Relaxed point defects in CF (P-3m1)

Each is one defect in a periodic cell, named by the atoms that it adds and removes. Nearby atoms may have rearranged, and its site needn't be the most stable one. Unless it was free, the lattice is the bulk crystal's, which may come from another functional.

One interstitial F atom (C48F49, charge +1), relaxed in r2SCAN+rVV10:
97
Lattice="-3.8642 6.6931 -5.601 -3.8642 6.6931 5.601 7.7285 4.462 -5.601" pbc="T T T"
F 2.597 10.564 -9.858
F 2.559 7.445 -7.191
F 4.979 7.728 -7.213
F 1.295 9.655 -7.165
F 3.813 9.751 -7.154
F 0.016 11.859 -7.157
F 2.579 11.88 -7.169
F 1.33 14.042 -7.166
C 6.448 5.722 -6.264
C -2.595 7.429 -5.919
C 5.097 7.564 -5.856
C 0.075 16.173 -5.854
C -0.002 7.417 -5.826
C 2.574 7.437 -5.815
C 1.297 9.647 -5.787
C -1.271 9.655 -5.808
C 3.849 9.7 -5.778
C 0.023 11.854 -5.782
C 2.592 11.877 -5.791
C 1.334 14.05 -5.791
C 5.146 6.062 -5.515
C 2.606 5.938 -5.373
C -1.3 8.157 -5.367
C 0.011 5.932 -5.338
C 1.284 8.157 -5.324
C 3.839 8.222 -5.304
C -2.539 10.432 -5.291
C 0.016 10.375 -5.304
C 2.578 10.409 -5.291
C -1.258 12.596 -5.275
C 1.317 12.594 -5.307
C 0.056 14.754 -5.303
F 5.254 5.966 -4.153
F -3.951 8.195 -4.151
F 3.94 3.729 -3.997
F 0.016 5.928 -3.963
F 2.661 5.91 -4
F -2.613 5.952 -3.997
F -1.355 8.122 -3.994
F 1.275 8.137 -3.948
F 3.843 8.191 -3.933
F -2.552 10.4 -3.921
F 0.002 10.363 -3.928
F 2.566 10.416 -3.912
F -1.25 12.62 -3.901
F 1.3 12.611 -3.933
F -2.554 14.851 -3.926
F 0.033 14.854 -3.931
F 2.587 12.837 -1.914
F 0.035 11.853 -1.689
F 2.609 2.971 -1.582
F 0.19 3.265 -1.609
F -1.282 5.262 -1.576
F -2.561 7.442 -1.576
F 1.22 9.422 -1.614
F 3.982 9.427 -1.619
F -1.278 9.642 -1.593
F -3.846 9.655 -1.586
F -5.121 11.866 -1.598
F -2.556 11.88 -1.603
F -3.858 14.107 -1.6
F 1.361 5.265 -1.535
F -0.001 7.366 -1.548
F 2.613 7.361 -1.549
F 2.591 11.049 -1.043
C 0.066 3.098 -0.254
C 0.039 11.895 -0.318
C -1.288 5.232 -0.201
C 1.32 5.209 -0.162
C 2.605 7.348 -0.176
C -2.567 7.438 -0.201
C -0.006 7.374 -0.174
C 1.258 9.481 -0.247
C -3.84 9.654 -0.21
C -1.265 9.651 -0.22
C -5.138 11.873 -0.225
C -2.557 11.885 -0.229
C 0.019 1.594 0.087
C -1.287 3.771 0.246
C 2.598 10.023 0.164
C 0.05 10.386 0.236
C -6.451 12.612 0.235
C 0.002 5.925 0.314
C -2.574 5.964 0.292
C 1.281 8.064 0.304
C -3.846 8.174 0.273
C -1.273 8.166 0.29
C -5.127 10.384 0.279
C -2.547 10.402 0.267
F -1.291 3.732 1.619
F -3.834 8.186 1.648
F -2.537 10.413 1.641
F -0.002 5.93 1.689
F -2.57 5.965 1.668
F -1.272 8.194 1.664
F -5.127 10.404 1.655
F -2.584 7.388 3.912

One interstitial F atom (C48F49, charge +3), loosely relaxed in r2SCAN+rVV10:
97
Lattice="-3.8642 6.6931 -5.601 -3.8642 6.6931 5.601 7.7285 4.462 -5.601" pbc="T T T"
F 2.585 10.416 -9.574
F 2.578 13.348 -8.769
F 2.613 7.436 -7.239
F 5.178 7.422 -7.189
F 3.865 9.643 -7.21
F 1.312 9.659 -7.214
F 2.587 11.805 -7.156
F 0.037 11.896 -7.207
F 1.234 14.151 -7.151
C -2.539 7.412 -5.94
C 0.03 7.419 -5.906
C 2.595 7.427 -5.877
C -1.261 9.657 -5.875
C 1.311 9.656 -5.851
C 0.019 16.347 -5.852
C 6.462 5.19 -5.821
C 5.164 7.43 -5.822
C 3.876 9.661 -5.848
C 0.022 11.89 -5.843
C 2.591 11.879 -5.804
C 1.297 14.121 -5.798
C 0.018 5.933 -5.393
C 2.581 5.937 -5.396
C 5.136 5.919 -5.364
C -1.255 8.163 -5.408
C 1.308 8.164 -5.372
C -2.552 10.4 -5.358
C 0.02 10.397 -5.358
C -1.272 12.632 -5.354
C 3.879 8.171 -5.338
C 2.592 10.394 -5.309
C 1.302 12.627 -5.314
C 0.009 14.869 -5.313
F 3.848 3.68 -4.035
F 4.876 5.781 -4.045
F -2.512 5.916 -4.029
F 0.025 5.934 -4.031
F 2.547 5.922 -4.036
F -3.547 8.022 -4.046
F -1.214 8.143 -4.047
F 1.302 8.143 -4.01
F 3.884 8.157 -3.976
F -2.558 10.399 -3.995
F 0.008 10.388 -3.994
F -1.284 12.628 -3.991
F 1.294 12.628 -3.95
F -2.579 14.872 -4.003
F -0.018 14.885 -3.953
F 2.592 10.358 -3.949
F -1.277 5.242 -1.691
F 0.027 7.452 -1.658
F -1.281 9.659 -1.653
F -5.13 11.848 -1.652
F -2.561 11.871 -1.658
F -0.009 11.868 -1.689
F -3.815 14.11 -1.666
F 0.01 2.963 -1.602
F 2.599 2.982 -1.638
F 1.324 5.19 -1.634
F -2.587 7.449 -1.642
F 2.6 7.426 -1.609
F 3.859 9.649 -1.614
F -3.794 9.684 -1.585
F 1.327 9.664 -1.633
F 2.593 11.898 -1.588
C -1.272 5.222 -0.338
C 1.312 5.198 -0.271
C -2.567 7.437 -0.282
C 0.02 7.439 -0.298
C -1.276 9.656 -0.294
C 1.311 9.655 -0.271
C -5.13 11.874 -0.292
C -2.563 11.88 -0.298
C -0.004 11.876 -0.338
C 0.026 2.969 -0.234
C 2.596 7.427 -0.246
C -3.844 9.658 -0.233
C 0.056 1.461 0.236
C -1.268 3.748 0.23
C -2.56 5.95 0.213
C 0.021 5.952 0.195
C -1.271 8.172 0.213
C 1.305 8.173 0.235
C 0.014 10.392 0.206
C -6.412 12.622 0.211
C -3.847 8.17 0.268
C -5.132 10.402 0.267
C -2.558 10.399 0.251
C 2.595 10.401 0.266
F -1.262 4.029 1.551
F -2.558 5.99 1.574
F 0.025 5.994 1.556
F -3.826 8.172 1.631
F -1.269 8.178 1.574
F -5.125 10.418 1.63
F -2.529 10.418 1.61
F -2.52 7.394 3.909

One interstitial F atom (C48F49, charge -1), loosely relaxed in r2SCAN+rVV10:
97
Lattice="-3.8642 6.6931 -5.601 -3.8642 6.6931 5.601 7.7285 4.462 -5.601" pbc="T T T"
F 2.599 10.426 -9.603
F 2.604 7.434 -7.272
F 0.012 11.924 -7.267
F 5.156 7.449 -7.239
F 1.311 9.681 -7.232
F 3.878 9.69 -7.207
F 2.603 11.898 -7.206
F 1.301 14.127 -7.239
C 6.452 5.206 -5.853
C -0.018 7.44 -5.855
C 2.577 7.44 -5.897
C 5.15 7.441 -5.86
C -1.296 9.648 -5.851
C 1.289 9.667 -5.852
C 0.003 11.898 -5.892
C 1.293 14.127 -5.861
C 3.865 9.674 -5.83
C 2.585 11.895 -5.829
C 0.007 16.374 -5.85
C 5.127 5.945 -5.397
C -0.01 5.96 -5.384
C 2.565 5.952 -5.409
C 1.306 8.174 -5.385
C 3.863 8.181 -5.377
C -2.575 10.397 -5.387
C 0.004 10.428 -5.389
C -1.292 12.636 -5.411
C 1.29 12.643 -5.38
C -0.014 14.856 -5.397
C 2.574 10.409 -5.348
C -1.233 8.21 -5.249
C -2.576 7.438 -4.992
F 3.873 3.723 -4.012
F -2.59 5.348 -3.955
F 2.542 5.932 -4.032
F 4.972 5.926 -4.029
F -0.029 5.966 -4.002
F 1.458 8.155 -4.016
F 3.877 8.166 -4.002
F -4.394 8.469 -3.957
F -0.766 8.483 -3.957
F -2.578 10.379 -4.005
F 2.58 10.414 -3.973
F 0.062 10.572 -4.02
F -1.32 12.623 -4.035
F 1.281 12.661 -4.005
F -0.109 14.733 -4.028
F -2.569 14.882 -4.011
F -2.576 7.44 -3.587
F 2.544 7.426 -1.673
F -0.028 11.876 -1.675
F -0.02 2.973 -1.61
F 2.593 2.977 -1.622
F -1.311 5.249 -1.624
F 1.262 5.189 -1.644
F -0.024 7.449 -1.615
F -3.837 9.625 -1.626
F -1.29 9.642 -1.615
F 1.294 9.672 -1.64
F 3.87 9.657 -1.619
F -5.162 11.881 -1.61
F -2.604 11.885 -1.648
F 2.568 11.909 -1.623
F -3.852 14.143 -1.625
F -2.569 7.441 -1.508
C -1.296 5.215 -0.25
C 1.284 5.197 -0.266
C 2.571 7.433 -0.299
C -3.86 9.659 -0.252
C 1.291 9.67 -0.262
C -2.586 11.901 -0.27
C -0.012 11.898 -0.3
C 0.007 2.955 -0.239
C -2.578 7.437 -0.15
C -0.004 7.441 -0.239
C -1.288 9.664 -0.239
C -5.162 11.915 -0.239
C -1.291 3.736 0.222
C 0.001 5.95 0.223
C 1.291 8.182 0.213
C -5.138 10.401 0.224
C -2.576 10.416 0.224
C 0.002 10.415 0.213
C 2.584 10.418 0.217
C -2.579 5.951 0.289
C -3.865 8.18 0.29
C -1.286 8.183 0.285
C -0.058 1.512 0.354
C -6.445 12.581 0.356
F -1.35 3.862 1.592
F 0.013 5.956 1.599
F -5.059 10.289 1.594
F -2.565 10.422 1.6
F -2.585 5.945 1.661
F -3.873 8.177 1.661
F -1.249 8.205 1.656
F -2.571 7.438 4.18

C in place of one F atom (C49F47, charge +1), relaxed in r2SCAN+rVV10:
96
Lattice="-3.8642 6.6931 -5.601 -3.8642 6.6931 5.601 7.7285 4.462 -5.601" pbc="T T T"
F 2.614 10.502 -9.623
F 2.564 7.437 -7.218
F 5.138 7.446 -7.248
F 1.286 9.672 -7.22
F 3.859 9.681 -7.213
F -0.008 11.913 -7.219
F 2.564 11.903 -7.195
F 1.287 14.134 -7.216
C 6.404 5.196 -5.908
C -2.561 7.428 -5.919
C -0.002 7.438 -5.852
C 5.136 7.446 -5.876
C -1.291 9.679 -5.885
C -0.01 16.358 -5.882
C 2.565 7.443 -5.843
C 1.281 9.675 -5.844
C 3.853 9.677 -5.836
C -0.008 11.907 -5.843
C 2.565 11.904 -5.819
C 1.279 14.133 -5.839
C -0.01 5.957 -5.354
C 2.567 5.958 -5.354
C 5.144 5.959 -5.397
C -1.3 8.19 -5.41
C 1.278 8.188 -5.362
C 3.855 8.186 -5.367
C -2.584 10.414 -5.402
C -0.01 10.417 -5.373
C -1.297 12.647 -5.359
C -0.011 14.88 -5.371
C 2.565 10.416 -5.348
C 1.277 12.649 -5.348
F 3.88 3.739 -3.976
F -2.636 6.048 -4.026
F -0.033 5.974 -3.979
F 2.589 5.96 -3.978
F 5.238 5.952 -4.02
F -1.398 8.184 -4.03
F 1.255 8.182 -3.987
F 3.883 8.164 -3.991
F -2.633 10.337 -4.023
F -0.045 10.398 -3.997
F 2.559 10.402 -3.971
F -1.311 12.635 -3.984
F 1.26 12.655 -3.971
F -2.569 14.9 -3.976
F -0.015 14.919 -3.995
C -3.863 8.18 -3.914
F -0.012 2.958 -1.657
F 2.572 2.987 -1.655
F 3.852 9.666 -1.653
F 2.583 11.916 -1.658
F -1.295 5.213 -1.616
F 1.27 5.212 -1.623
F -2.576 7.44 -1.584
F -0.014 7.445 -1.6
F 2.559 7.441 -1.616
F -3.871 9.682 -1.586
F -1.301 9.67 -1.594
F 1.273 9.677 -1.618
F -5.159 11.906 -1.619
F -2.584 11.899 -1.602
F -0.009 11.899 -1.618
F -3.876 14.129 -1.625
C -0.01 3.009 -0.306
C -1.299 5.221 -0.241
C 1.279 5.22 -0.249
C -2.586 7.443 -0.208
C -0.012 7.446 -0.223
C 2.564 7.441 -0.241
C -3.874 9.674 -0.21
C -1.302 9.672 -0.216
C 1.27 9.669 -0.244
C -5.155 11.899 -0.244
C -2.586 11.902 -0.226
C -0.018 11.9 -0.244
C -1.299 3.721 0.205
C -0.008 5.955 0.248
C 1.281 8.187 0.25
C 2.571 10.417 0.201
C -6.455 12.65 0.196
C -0.008 1.491 0.267
C -2.586 5.952 0.258
C -3.876 8.186 0.269
C -1.298 8.186 0.27
C -5.166 10.418 0.255
C -2.587 10.419 0.268
C -0.009 10.418 0.25
F -1.248 3.642 1.583
F -2.575 5.924 1.633
F -0.004 5.932 1.623
F -3.882 8.186 1.646
F -1.289 8.185 1.646
F -5.186 10.449 1.631
F -2.586 10.428 1.643
F -2.608 7.455 3.934

F in place of one C atom (C47F49, charge +1), loosely relaxed in r2SCAN+rVV10:
96
Lattice="-3.8642 6.6931 -5.601 -3.8642 6.6931 5.601 7.7285 4.462 -5.601" pbc="T T T"
F 2.622 10.508 -9.681
F 2.664 7.438 -7.152
F 1.296 9.675 -7.194
F 3.854 9.662 -7.169
F -0.016 11.906 -7.194
F 2.571 11.887 -7.174
F 1.293 14.094 -7.194
F 5.176 7.488 -7.14
C -2.294 7.225 -6.306
C 0.015 16.351 -5.967
C 0.073 7.434 -5.851
C -1.319 9.67 -5.87
C 2.588 7.439 -5.781
C 5.154 7.476 -5.772
C 1.281 9.667 -5.819
C 3.847 9.677 -5.795
C -0.015 11.893 -5.818
C 2.563 11.894 -5.798
C 1.287 14.113 -5.819
C -1.289 8.156 -5.514
C -0.014 10.398 -5.356
C -0.001 14.89 -5.395
C 0.011 5.933 -5.343
C 2.561 5.954 -5.288
C 5.158 5.967 -5.341
C 1.297 8.185 -5.295
C 3.852 8.188 -5.286
C 2.556 10.413 -5.317
C 1.269 12.635 -5.333
C -1.284 12.671 -5.327
C -2.557 10.479 -5.246
F -3.919 8.684 -4.783
F -2.616 6.093 -4.189
F -1.436 8.113 -4.149
F 3.88 3.714 -3.964
F 5.225 5.908 -3.992
F -0.028 5.953 -3.97
F -0.031 10.378 -3.98
F 1.256 12.65 -3.955
F -1.262 12.707 -3.951
F -2.56 14.91 -3.966
F 0.001 14.982 -4.023
F 2.578 5.938 -3.921
F 1.274 8.189 -3.924
F 3.851 8.179 -3.914
F 2.542 10.41 -3.94
F -2.468 10.491 -3.879
F 3.826 9.639 -1.731
F 2.16 11.798 -1.718
F 2.497 3.042 -1.64
F -2.593 7.421 -1.573
F -0.022 7.409 -1.574
F 2.553 7.428 -1.608
F -3.838 9.587 -1.559
F 1.205 9.594 -1.624
F -1.311 9.657 -1.587
F -5.017 11.642 -1.606
F -2.553 11.871 -1.569
F -0.127 11.898 -1.578
F -3.55 14.139 -1.601
F -1.305 5.205 -1.521
F 1.261 5.208 -1.54
F -0.095 3.02 -1.309
C 2.224 11.732 -0.434
C 1.233 9.631 -0.261
C 1.286 5.244 -0.165
C -2.596 7.442 -0.198
C -0.018 7.443 -0.201
C 2.572 7.443 -0.234
C -3.863 9.631 -0.183
C -1.316 9.656 -0.213
C -5.101 11.802 -0.245
C -2.577 11.88 -0.198
C -0.071 11.877 -0.219
C -1.319 5.263 -0.148
C -0.034 3.153 0.044
C -6.383 12.59 0.057
C 2.581 10.419 0.168
C -2.608 5.981 0.292
C -0.008 5.985 0.318
C -3.875 8.17 0.301
C -1.302 8.186 0.271
C 1.286 8.179 0.267
C -5.142 10.372 0.291
C -2.587 10.398 0.294
C -0.029 10.395 0.268
C -1.334 3.825 0.405
F -1.287 8.207 1.643
F -2.631 5.988 1.664
F -0.002 5.995 1.693
F -3.88 8.165 1.68
F -5.172 10.397 1.665
F -2.579 10.405 1.67
F -1.408 3.834 1.768
F -1.803 7.049 3.663
F -3.525 7.65 4.54

F in place of one C atom (C47F49, charge -1), loosely relaxed in r2SCAN+rVV10:
96
Lattice="-3.8642 6.6931 -5.601 -3.8642 6.6931 5.601 7.7285 4.462 -5.601" pbc="T T T"
F 2.498 10.3 -9.576
F 5.143 7.422 -7.26
F 2.576 7.43 -7.225
F 1.295 9.656 -7.222
F 3.858 9.677 -7.222
F 0.006 11.899 -7.222
F 2.563 11.884 -7.186
F 1.292 14.106 -7.213
C 6.264 5.046 -5.85
C -2.394 7.277 -5.867
C 5.169 7.431 -5.884
C -1.301 9.66 -5.887
C 0.026 7.43 -5.815
C 2.587 7.428 -5.845
C 1.287 9.655 -5.845
C 3.86 9.67 -5.848
C 0.004 11.893 -5.846
C 2.574 11.884 -5.817
C 1.296 14.113 -5.837
C 0.008 16.35 -5.831
C -2.561 10.504 -5.452
C 2.571 5.945 -5.351
C 5.166 5.92 -5.353
C -1.297 8.147 -5.363
C 1.307 8.169 -5.355
C 3.881 8.174 -5.376
C -0.009 10.398 -5.376
C 1.29 12.627 -5.351
C -1.272 12.667 -5.366
C 0.009 14.871 -5.358
C 0.009 5.931 -5.346
C 2.57 10.398 -5.347
F -2.624 10.422 -4.083
F 3.841 3.708 -3.957
F -2.491 5.849 -3.985
F 0.029 5.928 -3.966
F 2.578 5.95 -3.97
F 5.155 5.957 -3.981
F -1.291 8.182 -3.989
F 1.306 8.174 -3.974
F 3.899 8.167 -3.998
F -0.033 10.396 -3.999
F 2.568 10.385 -3.967
F -1.292 12.642 -3.988
F 1.267 12.625 -3.971
F -2.596 14.838 -3.98
F 0.005 14.849 -3.982
F -3.878 7.759 -3.62
F -0.002 3.208 -1.772
F 2.588 2.962 -1.661
F -1.329 5.302 -1.638
F 1.319 5.302 -1.642
F -2.581 7.459 -1.585
F -0.012 7.464 -1.615
F 2.59 7.451 -1.613
F -3.854 9.645 -1.608
F 1.276 9.648 -1.604
F 3.869 9.639 -1.609
F -1.285 9.673 -1.604
F -5.131 11.865 -1.608
F -2.573 11.896 -1.608
F 0.006 11.897 -1.596
F 2.641 11.887 -1.566
F -3.863 14.124 -1.599
C -0.002 3.258 -0.421
C -1.327 5.279 -0.259
C 1.316 5.28 -0.261
C -2.588 7.449 -0.214
C -0.014 7.447 -0.237
C 2.585 7.446 -0.234
C -3.858 9.646 -0.234
C 1.269 9.627 -0.221
C -1.295 9.668 -0.227
C -5.129 11.845 -0.225
C -2.574 11.89 -0.228
C -0.019 11.894 -0.211
F 0.003 2.02 0.051
C -1.305 3.813 0.152
C -0.01 5.982 0.229
C 1.274 8.163 0.242
C -5.132 10.376 0.238
C -6.408 12.606 0.249
C -2.596 5.979 0.25
C -3.866 8.175 0.26
C -1.298 8.189 0.262
C -2.577 10.404 0.252
C -0.009 10.402 0.266
C 2.552 10.369 0.26
F -1.241 3.725 1.521
F -2.582 5.945 1.631
F -0.008 5.965 1.607
F -3.871 8.174 1.643
F -1.288 8.186 1.641
F -5.139 10.368 1.618
F -2.574 10.406 1.631
F -2.644 7.431 4.02

F in place of one C atom (C47F49, charge -2, atomic moments summing to 0.8 μB), loosely relaxed in r2SCAN+rVV10:
96
Lattice="-3.8642 6.6931 -5.601 -3.8642 6.6931 5.601 7.7285 4.462 -5.601" pbc="T T T"
F 2.55 10.371 -9.633
F 5.138 7.452 -7.275
F 2.581 7.429 -7.219
F 1.303 9.661 -7.21
F 3.859 9.689 -7.204
F 0.007 11.906 -7.218
F 2.554 11.88 -7.161
F 1.302 14.102 -7.215
C -2.328 7.27 -5.94
C 5.163 7.431 -5.895
C -1.294 9.662 -5.89
C 0.003 16.361 -5.887
C 0.045 7.428 -5.824
C 2.589 7.427 -5.832
C 1.292 9.661 -5.826
C 3.861 9.671 -5.825
C 0.003 11.898 -5.836
C 2.569 11.887 -5.79
C 1.293 14.114 -5.834
C 0.008 5.928 -5.356
C 2.56 5.937 -5.362
C 5.132 5.92 -5.406
C -1.261 8.15 -5.399
C 1.313 8.17 -5.364
C 3.881 8.169 -5.377
C -0.009 10.401 -5.377
C -2.559 10.492 -5.435
C -1.278 12.666 -5.373
C 0.004 14.881 -5.379
C 2.572 10.403 -5.331
C 1.284 12.632 -5.334
F -2.598 10.427 -4.062
F 3.858 3.711 -3.963
F -2.543 5.899 -4.028
F 0.009 5.932 -3.968
F 2.576 5.947 -3.972
F 5.177 5.942 -4.025
F -1.294 8.174 -4.021
F 1.306 8.17 -3.975
F 3.898 8.153 -3.994
F -0.029 10.397 -3.994
F 1.25 12.642 -3.95
F -1.293 12.655 -3.988
F -2.576 14.856 -3.98
F -0.005 14.887 -3.998
F 2.566 10.376 -3.946
F -3.848 7.911 -3.439
F 2.598 2.986 -1.669
F 0.003 3.125 -1.719
F 3.873 9.638 -1.667
F -1.319 5.279 -1.634
F 1.305 5.282 -1.647
F -2.565 7.442 -1.554
F 2.58 7.445 -1.628
F -0.019 7.454 -1.608
F -3.854 9.641 -1.581
F 1.255 9.637 -1.627
F -1.303 9.655 -1.591
F -5.118 11.85 -1.624
F -2.578 11.878 -1.603
F -0.032 11.885 -1.618
F 2.65 11.942 -1.644
F -3.831 14.115 -1.617
C 0 3.205 -0.364
C 2.33 11.735 -0.351
C 1.31 5.265 -0.26
C -1.32 5.261 -0.248
C -2.585 7.44 -0.182
C -0.015 7.44 -0.222
C 2.582 7.446 -0.244
C -3.862 9.643 -0.205
C 1.261 9.621 -0.232
C -1.3 9.656 -0.207
C -5.13 11.839 -0.232
C -2.583 11.882 -0.215
C -0.042 11.892 -0.222
F 0.002 1.99 0.16
C -1.304 3.795 0.169
C -0.007 5.972 0.231
C 1.274 8.163 0.233
C -5.139 10.378 0.247
C 2.545 10.379 0.19
C -6.406 12.604 0.196
C -2.589 5.969 0.265
C -3.868 8.17 0.282
C -1.297 8.178 0.278
C -2.58 10.397 0.264
C -0.015 10.398 0.25
F -1.261 3.72 1.542
F -0.001 5.954 1.616
F -5.161 10.387 1.633
F -2.573 10.406 1.65
F -2.579 5.925 1.651
F -3.877 8.172 1.671
F -1.272 8.182 1.665
F -2.621 7.467 3.961
